Relaxed point defects in PbSc2Se4 (Pnma)

Each is one defect in a periodic cell, named by the atoms that it adds and removes. Nearby atoms may have rearranged, and its site needn't be the most stable one. Unless it was free, the lattice is the bulk crystal's, which may come from another functional.

One Se vacancy (Pb12Sc24Se47), relaxed in r2SCAN+rVV10:
83
Lattice="0 -11.7209 0 -12.2623 -23.4419 0 0 -23.4419 -14.2427" pbc="T T T"
Se -4.605 -41.985 -13.821
Se -4.605 -38.108 -13.821
Se -4.604 -34.186 -13.837
Se -1.088 -34.186 -13.209
Se -1.1 -30.284 -13.18
Se -1.1 -26.367 -13.18
Sc -7.149 -45.907 -12.903
Sc -7.158 -42.009 -12.928
Sc -7.158 -38.084 -12.928
Sc -11.525 -51.767 -12.682
Sc -11.565 -47.86 -12.669
Sc -11.565 -43.954 -12.669
Se -9.756 -49.827 -12.08
Se -9.756 -41.987 -12.08
Se -9.769 -45.907 -11.956
Pb -3.456 -36.156 -11.794
Pb -3.456 -32.216 -11.794
Pb -2.976 -28.326 -11.654
Se -6.525 -40.046 -11.202
Se -6.437 -36.144 -11.227
Se -6.437 -32.228 -11.227
Se -0.387 -28.326 -10.171
Se -0.379 -24.418 -10.175
Se -0.379 -20.512 -10.175
Pb -9.136 -40.046 -9.8
Se -3.676 -22.465 -9.37
Pb -9.836 -44.242 -9.316
Pb -9.836 -35.851 -9.316
Se -3.625 -30.296 -9.34
Se -3.625 -26.355 -9.34
Sc -5.533 -36.153 -8.71
Sc -5.533 -32.219 -8.71
Sc -5.44 -28.326 -8.695
Sc -1.136 -22.465 -8.543
Sc -1.008 -26.373 -8.431
Sc -1.008 -18.558 -8.431
Se -7.239 -38.114 -8.167
Se -7.272 -34.186 -8.156
Se -7.239 -30.258 -8.167
Se -10.732 -42.011 -7.534
Se -10.732 -38.082 -7.534
Se -1.408 -24.351 -6.675
Se -1.408 -20.58 -6.675
Se -1.488 -16.605 -6.649
Se -4.969 -28.326 -6.079
Se -4.978 -24.424 -6.105
Se -4.978 -20.506 -6.105
Sc -11.21 -40.046 -5.789
Sc -11.236 -36.28 -5.647
Sc -11.236 -32.092 -5.647
Sc -6.784 -30.268 -5.581
Sc -6.784 -26.383 -5.581
Sc -6.771 -22.465 -5.575
Se -8.6 -36.131 -4.928
Se -8.6 -32.241 -4.928
Se -8.586 -28.326 -4.875
Pb -3.012 -22.465 -4.62
Pb -3.022 -18.56 -4.601
Pb -3.022 -14.649 -4.601
Se -11.755 -34.186 -4.103
Se -11.832 -38.155 -4.01
Se -11.832 -30.217 -4.01
Se -5.679 -26.372 -3.102
Se -5.687 -22.465 -3.096
Se -5.679 -18.558 -3.102
Pb -9.092 -30.272 -2.475
Pb -9.092 -26.379 -2.475
Pb -9.099 -22.465 -2.545
Se -2.469 -16.605 -2.252
Se -2.455 -12.691 -2.252
Se -2.455 -8.797 -2.252
Sc -0.641 -10.744 -1.556
Sc -0.68 -14.652 -1.527
Sc -0.68 -6.836 -1.527
Sc -5.091 -20.497 -1.367
Sc -5.088 -16.605 -1.358
Sc -5.091 -12.712 -1.367
Se -11.123 -32.225 -1.054
Se -11.133 -28.326 -1.061
Se -11.123 -24.426 -1.054
Se -7.622 -24.407 -0.484
Se -7.622 -20.523 -0.484
Se -7.616 -16.605 -0.509
